Relaxed structures from a DFT study of W on Hf's site in HfO2 (P21/c)

They can include metastable forms, forms that only their symmetry keeps from distorting, and reference structures, such as a clean host or a free molecule. Many lattices were held, and may come from another functional. Learned potentials proposed many of the starting structures, and made any amorphous part.

A supercell with the defect (47 Hf, 96 O and 1 W atoms, charge -2), relaxed in HSE06:
144
Lattice="-4.2489 10.3633 -5.2169 4.2489 10.3633 5.2169 11.0918 -5.1816 -5.2374" pbc="T T T"
W 7.556 5.43 -8.89
O 5.949 6.55 -7.821
O 6.668 3.795 -7.71
O 6.685 9.056 -7.724
O 8.408 6.058 -7.07
O 8.492 0.872 -7.049
O 3.314 6.016 -6.985
O 8.496 11.261 -7.048
Hf 5.106 4.958 -6.767
Hf 5.09 10.137 -6.764
Hf 7.3 2.358 -6.32
Hf 2.185 7.543 -6.291
Hf 7.283 7.555 -6.331
O -1.175 8.611 -6.052
O 9.012 -1.704 -6.015
O 3.894 3.456 -5.991
O 9.009 3.468 -6.026
O 3.906 8.639 -6.019
O 9.02 8.648 -6.04
O 10.773 -3.876 -5.393
O 10.848 1.258 -5.351
O 10.838 6.436 -5.366
O 10.856 11.604 -5.354
O 5.739 1.25 -5.341
O 0.625 6.424 -5.328
O 5.734 6.434 -5.288
O 0.637 11.615 -5.346
O 5.751 11.629 -5.347
O 6.222 3.921 -5.104
O 1.101 9.11 -5.101
O 6.215 9.118 -5.118
O 8.058 1.707 -4.427
O 2.926 6.913 -4.397
O 8.056 6.89 -4.441
O -2.169 12.102 -4.44
O 2.937 12.079 -4.429
O 8.079 12.097 -4.433
Hf 9.764 7.98 -4.157
Hf -0.512 13.148 -4.151
Hf 9.849 13.287 -4.154
Hf 9.834 -2.436 -4.13
Hf 4.648 2.81 -4.141
Hf 9.767 2.811 -4.15
Hf -0.512 8.027 -4.132
Hf 4.656 7.989 -4.142
Hf 4.651 13.171 -4.144
Hf 6.898 0.2 -3.698
Hf 11.987 0.219 -3.714
Hf 1.744 5.402 -3.687
Hf 6.869 5.4 -3.702
Hf 11.987 5.392 -3.713
Hf 1.749 10.583 -3.7
Hf 6.903 10.607 -3.719
Hf 11.98 10.581 -3.713
Hf 6.878 15.758 -3.674
O 8.608 -0.885 -3.411
O 3.475 4.319 -3.411
O 8.588 4.305 -3.418
O -1.699 9.506 -3.433
O 3.468 9.495 -3.418
O 8.592 9.484 -3.425
O 3.468 14.665 -3.422
O 8.509 14.618 -3.345
O 5.322 1.329 -2.733
O 10.426 1.341 -2.736
O 0.187 6.53 -2.722
O 5.307 6.519 -2.712
O 10.42 6.507 -2.745
O 0.189 11.702 -2.728
O 5.314 11.692 -2.743
O 10.428 11.685 -2.742
O 5.288 16.879 -2.73
O 5.793 -1.344 -2.502
O 0.669 3.838 -2.493
O 5.784 3.85 -2.502
O 10.901 3.85 -2.504
O 0.64 9.046 -2.5
O 5.785 9.026 -2.514
O 10.899 9.017 -2.507
O 0.671 14.213 -2.488
O 5.754 14.197 -2.491
O 2.529 0.861 -1.842
O 7.624 0.87 -1.814
O 2.492 6.058 -1.802
O 7.621 6.057 -1.821
O 12.738 6.062 -1.842
O 2.506 11.244 -1.823
O 7.619 11.232 -1.821
O 2.501 16.397 -1.824
Hf -0.963 10.159 -1.579
Hf 4.225 -0.227 -1.535
Hf -0.891 4.943 -1.514
Hf 4.213 4.967 -1.527
Hf 9.339 4.966 -1.535
Hf 4.223 10.15 -1.547
Hf 9.344 10.148 -1.545
Hf -0.894 15.33 -1.522
Hf 4.209 15.327 -1.525
Hf 6.437 2.376 -1.092
Hf 11.578 2.382 -1.074
Hf 11.578 7.548 -1.083
Hf 1.306 7.569 -1.09
Hf 6.441 7.558 -1.094
Hf 1.317 12.734 -1.089
Hf 6.45 12.743 -1.088
Hf 1.316 17.924 -1.096
Hf 1.348 2.324 -1.049
O 3.049 3.464 -0.823
O 8.156 3.464 -0.813
O 13.253 3.527 -0.786
O 8.159 8.643 -0.819
O 3.034 8.657 -0.812
O 3.039 13.821 -0.797
O 4.869 6.442 -0.118
O 9.981 6.442 -0.131
O 4.877 11.615 -0.129
O 0.333 19.415 0.019
O 0.258 3.933 0.116
O 5.355 3.928 0.1
O 10.456 3.933 0.111
O 0.232 9.105 0.113
O 5.354 9.106 0.084
O 10.467 9.105 0.104
O 0.242 14.276 0.121
O 5.347 14.279 0.12
O 2.063 6.914 0.791
O 7.18 6.897 0.788
O 12.297 6.878 0.792
O 2.072 12.067 0.789
O 7.185 12.075 0.793
O 2.076 17.236 0.785
Hf 3.783 7.993 1.07
Hf 8.905 7.98 1.068
Hf 3.789 13.165 1.089
Hf 5.999 5.387 1.521
Hf 6.014 10.57 1.509
O 2.625 4.341 1.801
O 2.607 9.481 1.818
O 7.737 9.486 1.785
O 2.605 14.652 1.817
O 4.437 6.522 2.485
O 4.457 11.68 2.482
O 4.935 9.027 2.672
Hf 3.385 10.151 3.708
